Relaxed surfaces of Cu3GaTe4 (I-42m)

Miller indices refer to the conventional cell with roughly a = 5.9 Å, c = 11.8 Å. A slab's termination, or an adsorbate's site, needn't be the most stable one. Unless it was free, the lattice is the bulk crystal's, which may come from another functional.

A (213) slab (15 Cu, 5 Ga and 20 Te atoms), relaxed in r2SCAN+rVV10 with the first 16 atoms held:
40
Lattice="7.2545 0 0 2.3754 12.9104 0 0 0 24.9591" pbc="T T F"
Te 2.405 0.205 10.51
Cu 6.003 10.908 10.714
Te 6.003 2.174 10.95
Cu 0 0 11.261
Te 2.474 4.236 11.509
Cu 3.627 2.002 11.809
Te 6.003 6.295 12.077
Ga 7.254 4.004 12.356
Te 2.405 8.214 12.699
Cu 3.627 6.006 12.903
Te 6.003 10.182 13.139
Cu 7.254 8.008 13.451
Te 2.474 12.244 13.698
Cu 3.627 10.011 13.998
Te 3.627 1.393 14.266
Ga 7.254 12.013 14.545
Te 4.972 1.062 6.989
Te 1.222 3.28 7.485
Ga 2.817 1.483 8.302
Cu 6.127 2.83 8.476
Te 4.938 5.049 8.553
Te 8.508 7.072 8.663
Cu 6.313 0.377 8.985
Cu 2.49 4.88 9.034
Te 4.962 9.166 9.168
Cu 6.143 6.961 9.614
Te 8.421 11.03 10.008
Ga 2.594 8.755 10.115
Cu 1.641 5.739 14.481
Cu 5.07 3.353 14.827
Te 7.557 3.497 14.897
Cu 1.214 1.112 15.218
Ga 5.423 7.702 15.255
Te 3.99 5.501 15.47
Cu 3.674 11.624 15.94
Te 7.897 7.455 16.051
Cu 1.912 9.65 16.184
Te 4.362 9.439 16.865
Te 7.725 11.543 17.107
Te 0.289 0.392 17.534

A (211) slab (12 Cu, 4 Ga and 16 Te atoms), relaxed in r2SCAN+rVV10 with the first 12 atoms held:
32
Lattice="7.2545 0 0 0.1283 11.0245 0 0 0 24.2049" pbc="T T F"
Cu 2.504 6.308 10.335
Te 0.099 7.029 10.628
Cu 1.252 2.372 10.976
Te 6.131 3.159 11.361
Ga 0.128 9.461 11.617
Te 4.909 10.275 11.947
Cu 6.131 5.526 12.258
Te 3.755 6.358 12.53
Cu 4.879 1.591 12.898
Te 2.474 2.312 13.192
Cu 3.756 8.68 13.539
Te 1.38 9.466 13.924
Te 6.259 4.68 7.16
Te 4.727 0.776 7.805
Cu 0.852 5.451 8.635
Cu 5.874 6.637 8.643
Te 3.723 7.844 8.729
Ga 5.109 3.1 8.924
Te 2.585 3.895 9.503
Cu 3.796 10.231 9.569
Cu 6.201 10.717 9.596
Te 1.285 0.055 9.935
Ga 2.447 4.731 14.192
Te 7.222 5.611 14.564
Cu 1.469 0.77 14.933
Te 6.311 1.635 15.025
Cu 6.843 8.07 14.953
Cu 5.647 3.968 15.561
Ga 4.476 0.148 15.98
Te 4.65 8.632 15.984
Te 3.456 4.254 16.638
Te 2.589 1.542 17.103

A (102) slab (15 Cu, 5 Ga and 20 Te atoms), relaxed in r2SCAN+rVV10:
40
Lattice="5.8706 0 0 0 16.7164 0 0 0 22.7334" pbc="T T F"
Te 4.31 2.211 6.762
Te 4.353 6.379 6.833
Te 4.439 10.539 7.14
Te 4.637 14.837 7.249
Ga 5.519 4.271 7.656
Cu 5.542 0.343 7.815
Cu 5.448 8.363 7.827
Cu 5.509 12.641 7.822
Cu 3.132 2.185 9.03
Cu 3.126 6.395 9.067
Te 1.656 0.082 9.247
Te 1.647 4.28 9.278
Te 1.537 8.38 9.34
Ga 3.001 10.575 9.292
Cu 3.149 14.728 9.254
Te 1.521 12.773 9.428
Cu 0.058 4.28 11.236
Te 4.483 6.374 11.247
Te 4.407 2.23 11.257
Ga 0.105 0.111 11.367
Cu 0.041 8.47 11.367
Te 4.483 10.566 11.486
Cu 0.058 12.659 11.497
Te 4.407 14.709 11.477
Te 1.521 4.166 13.305
Ga 3.001 6.365 13.441
Te 1.537 8.559 13.394
Te 1.656 0.14 13.487
Cu 3.149 2.212 13.479
Te 1.647 12.659 13.455
Cu 3.126 10.544 13.667
Cu 3.132 14.755 13.703
Cu 5.509 4.298 14.912
Cu 5.448 8.576 14.907
Cu 5.542 16.596 14.918
Ga 5.519 12.668 15.078
Te 4.637 2.102 15.484
Te 4.439 6.4 15.593
Te 4.353 10.56 15.9
Te 4.31 14.728 15.972

A (114) slab (15 Cu, 5 Ga and 20 Te atoms), relaxed in r2SCAN+rVV10 with the first 16 atoms held:
40
Lattice="8.3023 0 0 4.1512 10.2139 0 0 0 25.2397" pbc="T T F"
Ga 4.151 6.931 10.789
Cu 8.302 6.931 10.789
Te 4.151 9.556 10.785
Te 8.302 9.458 10.856
Cu 2.076 0.137 11.998
Cu 6.227 0.137 11.998
Te 2.136 2.667 11.966
Te 6.166 2.667 11.966
Cu 4.151 3.557 13.207
Ga 8.302 3.557 13.207
Te 8.302 6.182 13.203
Te 4.151 6.083 13.274
Cu 6.227 6.976 14.416
Cu 10.378 6.976 14.416
Te 6.166 9.507 14.384
Te 10.439 9.507 14.384
Te 10.336 9.643 6.911
Te 6.237 9.673 6.91
Te 4.136 2.806 8.2
Cu 8.284 0.093 8.277
Ga 4.14 0.202 8.372
Te 8.282 2.556 8.594
Cu 5.395 8.154 8.663
Cu 11.132 8.186 8.737
Cu 6.152 3.432 9.544
Cu 2.114 3.423 9.552
Te 6.296 6 9.551
Te 10.298 5.983 9.581
Cu 6.079 4.367 15.027
Ga 4.115 0.263 15.566
Cu 8.308 0.113 15.748
Te 8.185 2.808 15.677
Te 4.077 2.903 15.674
Cu 1.952 4.256 15.801
Te 6.234 6.084 16.941
Ga 4.286 7.784 16.931
Te 10.35 6.451 17.038
Cu 8.171 7.63 17.173
Te 7.725 9.852 18.129
Te 4.884 9.995 18.204

A (323) slab (21 Cu, 7 Ga and 28 Te atoms), relaxed in r2SCAN+rVV10 with the first 22 atoms held:
56
Lattice="11.0253 0 0 -4.8578 12.347 0 0 0 24.6556" pbc="T T F"
Cu 3.865 5.783 10.371
Te 0.609 9.517 10.533
Cu -0.084 7.096 10.748
Te -3.276 10.821 11.006
Cu 6.991 8.409 11.124
Te 3.827 12.219 11.309
Ga 3.042 9.721 11.501
Te 4.754 1.077 11.649
Cu -0.908 11.034 11.877
Te 0.694 2.421 12.04
Cu 0 0 12.254
Te 7.834 3.725 12.512
Cu 7.076 1.313 12.63
Te 3.911 5.124 12.815
Ga 3.126 2.626 13.007
Te -0.019 6.328 13.155
Cu -0.824 3.938 13.383
Te 6.946 7.672 13.546
Cu 6.252 5.251 13.76
Te 3.061 8.976 14.018
Cu 2.302 6.564 14.137
Te -0.862 10.375 14.321
Te -1.769 9.967 6.963
Te 5.431 11.507 7.277
Te 6.322 0.343 8.081
Te 2.407 1.718 8.275
Cu 0.215 10.581 8.31
Te 9.501 2.931 8.51
Ga -3.256 11.576 8.476
Cu 8.757 0.54 8.8
Cu -1.017 8.419 8.757
Te 5.368 4.329 8.875
Cu 4.753 1.886 9.238
Cu 4.32 10.512 9.258
Cu 0.776 3.13 9.596
Te 1.504 5.513 9.591
Ga 7.739 4.231 9.911
Te -2.494 6.816 9.946
Te 4.682 8.181 10.089
Cu 5.759 2.79 14.346
Ga -1.676 7.885 14.509
Cu 1.559 10.859 14.543
Te 6.243 11.588 14.693
Ga 9.633 1.33 15.023
Cu 5.44 9.116 15.002
Cu -2.4 12.237 14.955
Te 7.117 0.768 15.245
Te 3.358 2.12 15.543
Cu 1.948 4.222 15.661
Te -0.51 3.55 15.988
Te 6.336 4.361 16.328
Cu 8.67 5.197 16.286
Ga 4.896 6.463 16.566
Te 2.355 6.436 16.751
Te -2.07 7.509 17.119
Te 6.284 8.515 17.372

A (312) slab (18 Cu, 6 Ga and 24 Te atoms), relaxed in r2SCAN+rVV10 with the first 16 atoms held:
48
Lattice="7.2545 0 0 -2.2471 15.9488 0 0 0 23.6274" pbc="T T F"
Cu 1.252 1.826 10.674
Cu 2.504 5.813 10.674
Cu 3.756 9.801 10.674
Ga 5.007 13.788 10.674
Te 0.099 6.479 11.08
Te 1.38 10.578 11.077
Te 2.533 14.538 11.132
Te 6.131 2.54 11.181
Cu 4.879 0.746 12.447
Cu 6.131 4.733 12.447
Ga 0.128 8.72 12.447
Cu 1.38 12.707 12.447
Te 3.755 5.51 12.849
Te 2.474 1.411 12.852
Te 4.909 9.47 12.904
Te -0.995 13.422 12.953
Te 0.157 8.791 7.237
Te 0.757 12.913 7.19
Te 4.763 0.726 7.335
Te 6.293 4.748 7.29
Cu 2.881 12.657 8.352
Ga 5.153 2.894 8.75
Cu -0.857 6.927 8.697
Cu 0.237 10.958 8.718
Cu 3.874 15.099 8.747
Cu 0.94 5.249 8.814
Ga 2.112 9.118 8.791
Cu 1.415 14.801 8.779
Te 4.949 11.584 9.225
Te -0.957 15.669 9.263
Te 4.009 7.501 9.448
Te 2.64 3.571 9.493
Ga 2.518 3.669 14.235
Cu 3.783 7.609 14.319
Cu -0.904 15.589 14.286
Cu 5.33 11.529 14.406
Te 2.758 12.114 14.551
Te 6.137 0.427 14.685
Te 0.036 4.385 14.679
Te 1.276 8.395 14.757
Cu 0.669 10.822 15.204
Ga 2.255 14.499 15.324
Cu -0.531 6.756 15.364
Cu 5.613 2.706 15.488
Te 4.549 6.643 16.545
Te -0.001 14.774 16.541
Te 3.743 3.872 16.579
Te -0.866 12.065 16.679

A (111) slab (18 Cu, 6 Ga and 24 Te atoms), relaxed in r2SCAN+rVV10 with the first 20 atoms held:
48
Lattice="8.3023 0 0 -4.1512 12.6021 0 0 0 25.5414" pbc="T T F"
Cu 2.076 2.125 10.572
Cu 6.227 2.125 10.572
Te -2.015 9.794 11.049
Te 2.015 9.794 11.049
Cu 0 11.235 11.552
Ga 4.151 11.235 11.552
Te 4.151 6.395 11.998
Te 0 6.355 12.112
Cu -2.076 7.742 12.532
Cu 2.076 7.742 12.532
Te 2.015 2.809 13.009
Te 6.287 2.809 13.009
Cu 0 4.25 13.512
Ga 4.151 4.25 13.512
Te 0 12.012 13.958
Te 4.151 11.972 14.072
Cu 2.076 0.758 14.492
Cu 6.227 0.758 14.492
Te -2.136 8.426 14.969
Te 2.136 8.426 14.969
Te -2.122 11.056 6.851
Te 2.133 11.058 6.852
Ga 0.005 11.905 7.97
Cu 4.158 11.909 8.043
Te 0.002 7.697 8.089
Te 4.153 7.762 8.421
Cu -2.042 9.144 8.553
Cu 2.045 9.144 8.553
Te 2.127 4.157 9.035
Te 6.177 4.157 9.035
Ga 0.001 5.576 9.613
Cu 4.152 5.57 9.598
Te 0 0.773 10.027
Te 4.151 0.746 10.116
Cu 4.152 1.976 15.546
Ga 0 9.851 15.532
Cu 2.192 6.087 15.723
Cu 6.112 6.087 15.722
Cu 4.151 9.939 15.687
Te 0 4.995 16.032
Te 4.152 4.639 16.12
Ga 0.001 2.441 16.336
Te 2.185 1.353 17.114
Te 6.119 1.354 17.114
Cu -2.227 11.479 17.323
Cu 2.227 11.48 17.323
Te 0 10.439 18.022
Te 4.151 10.196 18.177

A (001) slab (9 Cu, 3 Ga and 12 Te atoms), relaxed in r2SCAN+rVV10:
24
Lattice="5.8706 0 0 0 5.8706 0 0 0 32.1082" pbc="T T F"
Te 4.334 1.454 8.505
Te 1.537 4.417 8.505
Cu 0 2.935 9.924
Ga 0 0 10.026
Cu 2.935 2.935 10.038
Te 1.549 1.478 11.644
Te 4.322 4.393 11.644
Cu 0 2.935 13.018
Cu 2.935 0 13.17
Te 4.467 1.445 14.524
Te 1.404 4.425 14.524
Cu 0 0 16.054
Ga 2.935 2.935 16.054
Te 1.404 1.445 17.584
Te 4.467 4.425 17.584
Cu 2.935 0 18.939
Cu 0 2.935 19.09
Te 4.322 1.478 20.464
Te 1.549 4.393 20.464
Ga 0 0 22.082
Cu 2.935 2.935 22.07
Cu 0 2.935 22.184
Te 1.537 1.454 23.603
Te 4.334 4.417 23.603

A (110) slab (9 Cu, 3 Ga and 12 Te atoms), relaxed in r2SCAN+rVV10 with the first 8 atoms held:
24
Lattice="7.2545 0 0 -2.5037 6.8087 0 0 0 24.6986" pbc="T T F"
Ga 0 0 11.281
Te -0.029 2.625 11.281
Cu 2.375 3.404 11.281
Te 2.277 5.93 11.281
Te 3.627 2.531 13.296
Cu 3.627 0 13.357
Cu -1.252 3.404 13.357
Te -1.252 5.935 13.417
Te -0.095 2.558 6.879
Te 2.317 6.015 6.879
Cu 6.921 0.233 7.745
Ga 2.062 3.623 7.713
Cu -1.14 3.34 9.061
Cu 1.223 6.726 9.061
Te -1.196 5.896 9.203
Te 3.714 2.471 9.325
Te -0.069 2.452 15.37
Te 2.426 6.027 15.37
Ga 2.402 3.386 15.482
Cu -2.362 6.71 15.6
Cu 3.4 0.329 16.97
Cu 5.615 3.504 16.97
Te -1.11 5.836 17.558
Te 3.417 2.677 17.767

A (305) slab (42 Cu, 14 Ga and 56 Te atoms), relaxed in r2SCAN+rVV10 with the first 42 atoms held:
112
Lattice="5.8706 0 0 0 46.2152 0 0 0 24.8404" pbc="T T F"
Cu 0 8.757 10.531
Cu 2.935 31.865 10.531
Te 4.36 6.734 10.711
Te 1.425 29.841 10.711
Ga 0 4.595 10.909
Ga 2.935 27.703 10.909
Te 4.36 2.457 11.106
Te 1.425 25.565 11.106
Cu 0 0.433 11.287
Cu 2.935 23.541 11.287
Te 1.511 21.463 11.533
Te 4.446 44.57 11.533
Cu 2.935 19.379 11.664
Cu 0 42.487 11.664
Te 1.511 17.295 11.795
Te 4.446 40.403 11.795
Cu 2.935 15.217 12.042
Cu 0 38.325 12.042
Te 1.425 13.193 12.223
Te 4.36 36.301 12.223
Ga 2.935 11.055 12.42
Ga 0 34.163 12.42
Te 1.425 8.917 12.617
Te 4.36 32.024 12.617
Cu 2.935 6.893 12.798
Cu 0 30.001 12.798
Te 1.511 4.815 13.045
Te 4.446 27.922 13.045
Cu 2.935 2.731 13.176
Cu 0 25.839 13.176
Te 1.511 0.647 13.307
Te 4.446 23.755 13.307
Cu 0 21.677 13.554
Cu 2.935 44.784 13.554
Te 4.36 19.653 13.734
Te 1.425 42.761 13.734
Ga 0 17.515 13.932
Ga 2.935 40.622 13.932
Te 4.36 15.376 14.129
Te 1.425 38.484 14.129
Cu 0 13.353 14.31
Cu 2.935 36.46 14.31
Te 4.381 44.207 7.127
Te 4.359 40.013 7.381
Te 1.505 17.142 7.459
Te 1.95 21.597 7.492
Te 1.33 12.919 7.714
Te 4.272 35.862 7.74
Cu 5.47 42.123 8.023
Cu 2.576 19.301 8.075
Ga 2.569 15.034 8.426
Ga 5.499 37.987 8.426
Te 1.561 8.773 8.544
Te 4.487 31.731 8.549
Te 1.26 4.466 8.622
Te 4.152 27.459 8.615
Cu 0.56 44.288 8.551
Cu 5.433 33.976 8.843
Cu 2.46 11.046 8.879
Te 4.176 23.263 9.094
Cu 5.39 29.533 9.143
Te 1.418 0.342 9.156
Cu 2.431 6.58 9.15
Ga 0.095 21.329 9.348
Ga 3.03 44.426 9.333
Cu 2.603 2.541 9.381
Cu 5.401 25.494 9.49
Cu 0.161 17.091 9.62
Cu 3.136 40.113 9.601
Te 4.508 19.127 9.654
Te 1.52 42.129 9.656
Cu 0.159 12.939 9.994
Cu 3.089 36.03 10.001
Te 4.54 15.06 10.085
Te 1.592 38.125 10.083
Te 4.479 10.885 10.305
Te 1.553 33.977 10.312
Te 4.479 11.225 14.536
Te 1.553 34.348 14.529
Te 4.54 7.05 14.756
Cu 0.159 9.171 14.847
Te 1.592 30.2 14.757
Cu 3.089 32.295 14.839
Te 4.508 2.983 15.187
Cu 0.161 5.019 15.221
Te 1.52 26.196 15.184
Cu 3.136 28.212 15.239
Cu 5.401 42.831 15.351
Ga 0.095 0.781 15.492
Cu 2.603 19.569 15.46
Ga 3.03 23.899 15.508
Cu 2.431 15.53 15.69
Te 1.418 21.768 15.684
Cu 5.39 38.792 15.698
Te 4.176 45.062 15.747
Cu 2.46 11.064 15.961
Cu 5.433 34.349 15.997
Te 1.26 17.644 16.218
Te 4.152 40.866 16.225
Te 1.561 13.337 16.296
Cu 0.56 24.037 16.289
Te 4.487 36.594 16.291
Ga 2.569 7.076 16.414
Ga 5.499 30.338 16.414
Cu 2.576 2.809 16.766
Cu 5.47 26.202 16.818
Te 1.33 9.191 17.127
Te 4.272 32.463 17.101
Te 1.95 0.513 17.349
Te 1.505 4.967 17.381
Te 4.359 28.312 17.46
Te 4.381 24.118 17.714

A (305) slab (21 Cu, 7 Ga and 28 Te atoms), relaxed in r2SCAN+rVV10 with the first 21 atoms held:
56
Lattice="5.8706 0 0 -2.9353 23.1076 0 0 0 24.7094" pbc="T T F"
Cu 0 8.757 10.531
Te 4.36 6.734 10.711
Ga 0 4.595 10.909
Te 4.36 2.457 11.106
Cu 0 0.433 11.287
Te 1.511 21.463 11.533
Cu 2.935 19.379 11.664
Te 1.511 17.295 11.795
Cu 2.935 15.217 12.042
Te 1.425 13.193 12.223
Ga 2.935 11.055 12.42
Te 1.425 8.917 12.617
Cu 2.935 6.893 12.798
Te 1.511 4.815 13.045
Cu 2.935 2.731 13.176
Te 1.511 0.647 13.307
Cu 0 21.677 13.554
Te -1.511 19.653 13.734
Ga 0 17.515 13.932
Te -1.511 15.376 14.129
Cu 0 13.353 14.31
Te 1.448 21.116 7.134
Te 1.419 16.921 7.375
Te 1.327 12.785 7.724
Cu 2.527 19.027 8.027
Ga 2.563 14.9 8.424
Te 1.542 8.69 8.538
Te 1.211 4.435 8.596
Cu -2.38 21.186 8.569
Cu 2.5 10.93 8.863
Cu 2.447 6.506 9.142
Te 1.411 0.356 9.155
Ga 0.089 21.334 9.335
Cu 2.602 2.559 9.388
Cu 0.202 17.015 9.6
Te -1.417 19.026 9.656
Cu 0.159 12.931 9.996
Te -1.345 15.027 10.081
Te -1.378 10.876 10.319
Te -1.389 11.23 14.539
Te 4.54 7.06 14.753
Cu 0.153 9.174 14.842
Te 4.509 2.993 15.186
Cu 0.161 5.029 15.218
Cu 2.463 19.736 15.352
Ga 0.097 0.791 15.493
Cu 2.444 15.615 15.698
Te 1.243 21.966 15.747
Cu 2.472 11.143 15.989
Te 1.259 17.729 16.204
Te 1.562 13.412 16.291
Ga 2.568 7.101 16.411
Cu 2.577 2.828 16.766
Te 1.348 9.234 17.106
Te 1.954 0.531 17.348
Te 1.507 4.991 17.378
